Relaxed structures: Fm-3m ZrN(100) on Fm-3m Tl2PtCl6(100)

9 cells of ZrN(100) on 2 of Tl2PtCl6(100), with [01-1] along [001]; the film is strained by −0.2% and −0.2% in the plane and +0.3% along its normal. The learned potential PET-MAD placed the film on the substrate, for up to three pairs of terminations. DFT then relaxed up to 6 Å on each side of the interface, with the rest of the substrate held and the rest of the film rigid, and the same atoms of each slab alone.

The interface (48 Cl, 54 N, 8 Pt, 16 Tl and 54 Zr atoms), relaxed in r2SCAN+rVV10:
180
Lattice="6.8572 6.8572 0 -6.8572 6.8572 0 0 0 48" pbc="T T F"
Cl 3.421 3.421 7.306
Cl 3.421 10.279 7.306
Tl -3.443 6.856 7.633
Tl 3.414 6.856 7.633
Pt -3.432 10.28 9.643
Pt 3.425 10.28 9.643
Cl -1.795 5.084 9.66
Cl 1.772 5.069 9.664
Cl 5.062 5.084 9.66
Cl -5.073 8.622 9.669
Cl -1.784 8.629 9.656
Cl 1.784 8.622 9.669
Cl 5.074 8.629 9.656
Cl 1.772 11.927 9.664
Cl -3.426 10.281 11.983
Cl 3.431 10.281 11.983
Tl 0.006 3.426 12.088
Tl 0.006 10.283 12.088
Tl -3.426 6.853 12.156
Cl -0.002 6.856 12.233
Tl 3.431 6.853 12.156
Cl 6.855 6.856 12.233
Pt 0 0 14.569
Cl -1.646 1.646 14.569
Cl 1.646 1.646 14.569
Cl -5.212 5.212 14.569
Cl -1.646 5.212 14.569
Cl 1.646 5.212 14.569
Cl 5.212 5.212 14.569
Pt 0 6.857 14.569
Cl -1.646 8.503 14.569
Cl 1.646 8.503 14.569
Cl 0 0 16.896
Cl 0 6.857 16.896
Tl 0 3.429 16.993
Tl -3.429 6.857 16.993
Tl 3.429 6.857 16.993
Tl 0 10.286 16.993
Cl -3.429 3.429 17.09
Cl 3.429 3.429 17.09
Cl -1.783 1.783 19.418
Cl 1.783 1.783 19.418
Pt -3.429 3.429 19.418
Pt 3.429 3.429 19.418
Cl -5.074 5.074 19.418
Cl -1.783 5.074 19.418
Cl 1.783 5.074 19.418
Cl 5.074 5.074 19.418
Cl -1.783 8.64 19.418
Cl 1.783 8.64 19.418
Tl -0.002 3.427 21.702
Tl -3.422 6.843 21.736
Tl 3.439 6.872 21.736
Tl 0 10.288 21.7
Cl -3.427 3.429 21.756
Cl 3.43 3.429 21.752
Cl -0.017 6.855 21.793
Cl 6.841 6.858 21.788
Pt -6.855 6.858 24.343
Pt 0.002 6.855 24.345
Cl 1.738 5.302 24.352
Cl 5.123 5.305 24.384
Cl -5.12 8.413 24.351
Cl -1.736 8.407 24.387
Cl -1.526 1.757 24.497
Cl -1.525 5.097 24.497
Cl 1.53 8.614 24.462
Cl 1.532 11.957 24.463
Tl 0.368 3.427 25.992
Tl -0.325 10.286 25.991
Cl -6.827 6.856 26.993
Cl 0.031 6.857 26.992
Zr -1.086 1.104 29.167
Zr -3.399 3.428 29.242
N -1.124 3.428 29.175
Zr 1.161 3.428 29.237
N -3.399 5.726 29.152
Zr -5.712 5.75 29.168
Zr -1.086 5.751 29.167
Zr 1.145 7.963 29.168
N 3.458 7.986 29.153
N -3.399 10.285 29.176
Zr -1.102 10.285 29.237
N 1.183 10.285 29.175
N 1.23 5.655 29.305
Zr 3.458 5.708 29.274
Zr -3.399 8.004 29.274
N -5.627 8.057 29.305
N -1.171 8.057 29.305
N -1.172 12.513 29.306
N -1.123 1.146 31.38
N -3.399 3.428 31.388
N 1.176 3.428 31.42
N -5.675 5.709 31.38
N -1.123 5.709 31.38
N 3.458 5.713 31.416
N -3.399 8 31.416
N 1.182 8.004 31.38
N -1.117 10.285 31.42
Zr -1.111 3.428 31.493
Zr -3.399 5.709 31.495
Zr 1.159 5.716 31.511
Zr -5.698 7.996 31.511
Zr -1.101 7.996 31.511
Zr 3.458 8.004 31.495
Zr -3.4 10.285 31.511
Zr 1.17 10.285 31.493
Zr -1.101 12.573 31.512
Zr -1.114 1.142 33.752
Zr -3.399 3.428 33.752
N -1.114 3.428 33.752
Zr 1.172 3.428 33.752
Zr -5.685 5.713 33.752
N -3.399 5.713 33.752
Zr -1.114 5.713 33.752
N 1.172 5.713 33.752
Zr 3.458 5.713 33.752
N -5.685 7.999 33.752
Zr -3.399 7.999 33.752
N -1.114 7.999 33.752
Zr 1.172 7.999 33.752
N 3.458 7.999 33.752
N -3.399 10.285 33.752
Zr -1.114 10.285 33.752
N 1.172 10.285 33.752
N -1.114 12.571 33.752
N -1.114 1.142 36.049
N -3.399 3.428 36.049
Zr -1.114 3.428 36.049
N 1.172 3.428 36.049
N -5.685 5.713 36.049
Zr -3.399 5.713 36.049
N -1.114 5.713 36.049
Zr 1.172 5.713 36.049
N 3.458 5.713 36.049
Zr -5.685 7.999 36.049
N -3.399 7.999 36.049
Zr -1.114 7.999 36.049
N 1.172 7.999 36.049
Zr 3.458 7.999 36.049
Zr -3.399 10.285 36.049
N -1.114 10.285 36.049
Zr 1.172 10.285 36.049
Zr -1.114 12.571 36.049
Zr -1.115 1.141 38.327
Zr -3.401 3.426 38.327
Zr 1.171 3.426 38.327
Zr -5.686 5.712 38.327
Zr -1.115 5.712 38.327
Zr 3.456 5.712 38.327
Zr -3.401 7.998 38.327
Zr 1.171 7.998 38.327
Zr -1.115 10.284 38.327
N -1.113 3.426 38.359
N -3.399 5.712 38.359
N 1.172 5.712 38.359
N -5.685 7.997 38.359
N -1.113 7.997 38.359
N 3.458 7.997 38.359
N -3.399 10.283 38.359
N 1.172 10.283 38.359
N -1.114 12.569 38.359
Zr -1.114 3.427 40.513
Zr -3.4 5.713 40.513
Zr 1.172 5.713 40.513
Zr -5.686 7.998 40.513
Zr -1.114 7.998 40.513
Zr 3.458 7.998 40.513
Zr -3.4 10.284 40.513
Zr 1.172 10.284 40.513
Zr -1.114 12.57 40.513
N -1.113 1.141 40.716
N -3.399 3.427 40.716
N 1.173 3.427 40.716
N -5.685 5.713 40.716
N -1.113 5.713 40.716
N 3.458 5.713 40.716
N -3.399 7.998 40.716
N 1.173 7.998 40.716
N -1.113 10.284 40.716

The strained slab of Fm-3m ZrN(100) alone (54 N and 54 Zr atoms), relaxed in r2SCAN+rVV10:
108
Lattice="6.8572 6.8572 0 -6.8572 6.8572 0 0 0 25.6" pbc="T T F"
N -1.114 3.429 7.043
N -3.4 5.715 7.043
N 1.171 5.715 7.043
N -5.686 8 7.043
N -1.114 8 7.043
N 3.457 8 7.043
N -3.4 10.286 7.043
N 1.171 10.286 7.043
N -1.114 12.572 7.043
Zr -1.115 1.143 7.208
Zr -3.4 3.429 7.208
Zr 1.171 3.429 7.208
Zr -5.686 5.715 7.208
Zr -1.114 5.715 7.208
Zr 3.457 5.715 7.208
Zr -3.4 8 7.208
Zr 1.172 8.001 7.208
Zr -1.114 10.286 7.208
N -1.114 1.143 9.344
N -3.4 3.429 9.344
N 1.171 3.429 9.344
N -5.686 5.715 9.344
N -1.114 5.715 9.344
N 3.457 5.715 9.345
N -3.4 8.001 9.345
N 1.171 8.001 9.344
N -1.114 10.286 9.344
Zr -1.114 3.429 9.416
Zr -3.401 5.715 9.416
Zr 1.172 5.715 9.416
Zr -5.685 8.001 9.416
Zr -1.115 8.001 9.416
Zr 3.457 8.001 9.416
Zr -3.401 10.286 9.416
Zr 1.172 10.286 9.416
Zr -1.114 12.572 9.416
Zr -1.114 1.143 11.652
Zr -3.4 3.429 11.652
N -1.114 3.429 11.652
Zr 1.171 3.429 11.652
Zr -5.686 5.715 11.652
N -3.4 5.715 11.652
Zr -1.114 5.715 11.652
N 1.171 5.715 11.652
Zr 3.457 5.715 11.652
N -5.686 8.001 11.652
Zr -3.4 8.001 11.652
N -1.114 8.001 11.652
Zr 1.171 8.001 11.652
N 3.457 8.001 11.652
N -3.4 10.286 11.652
Zr -1.114 10.286 11.652
N 1.171 10.286 11.652
N -1.114 12.572 11.652
N -1.114 1.143 13.949
N -3.4 3.429 13.949
Zr -1.114 3.429 13.949
N 1.171 3.429 13.949
N -5.686 5.715 13.949
Zr -3.4 5.715 13.949
N -1.114 5.715 13.949
Zr 1.171 5.715 13.949
N 3.457 5.715 13.949
Zr -5.686 8.001 13.949
N -3.4 8.001 13.949
Zr -1.114 8.001 13.949
N 1.171 8.001 13.949
Zr 3.457 8.001 13.949
Zr -3.4 10.286 13.949
N -1.114 10.286 13.949
Zr 1.171 10.286 13.949
Zr -1.114 12.572 13.949
Zr -1.116 1.142 16.227
Zr -3.401 3.428 16.227
Zr 1.17 3.428 16.227
Zr -5.687 5.714 16.227
Zr -1.116 5.714 16.227
Zr 3.456 5.714 16.227
Zr -3.401 7.999 16.227
Zr 1.17 7.999 16.227
Zr -1.116 10.285 16.227
N -1.114 3.427 16.258
N -3.4 5.713 16.258
N 1.172 5.713 16.258
N -5.686 7.999 16.258
N -1.114 7.999 16.258
N 3.457 7.999 16.258
N -3.4 10.285 16.258
N 1.171 10.285 16.258
N -1.114 12.57 16.258
Zr -1.115 3.429 18.413
Zr -3.4 5.714 18.413
Zr 1.171 5.714 18.413
Zr -5.686 8 18.413
Zr -1.115 8 18.413
Zr 3.457 8 18.413
Zr -3.4 10.286 18.413
Zr 1.171 10.286 18.413
Zr -1.115 12.572 18.413
N -1.114 1.143 18.616
N -3.4 3.428 18.616
N 1.172 3.428 18.616
N -5.685 5.714 18.616
N -1.114 5.714 18.616
N 3.458 5.714 18.616
N -3.4 8 18.616
N 1.172 8 18.616
N -1.114 10.286 18.616
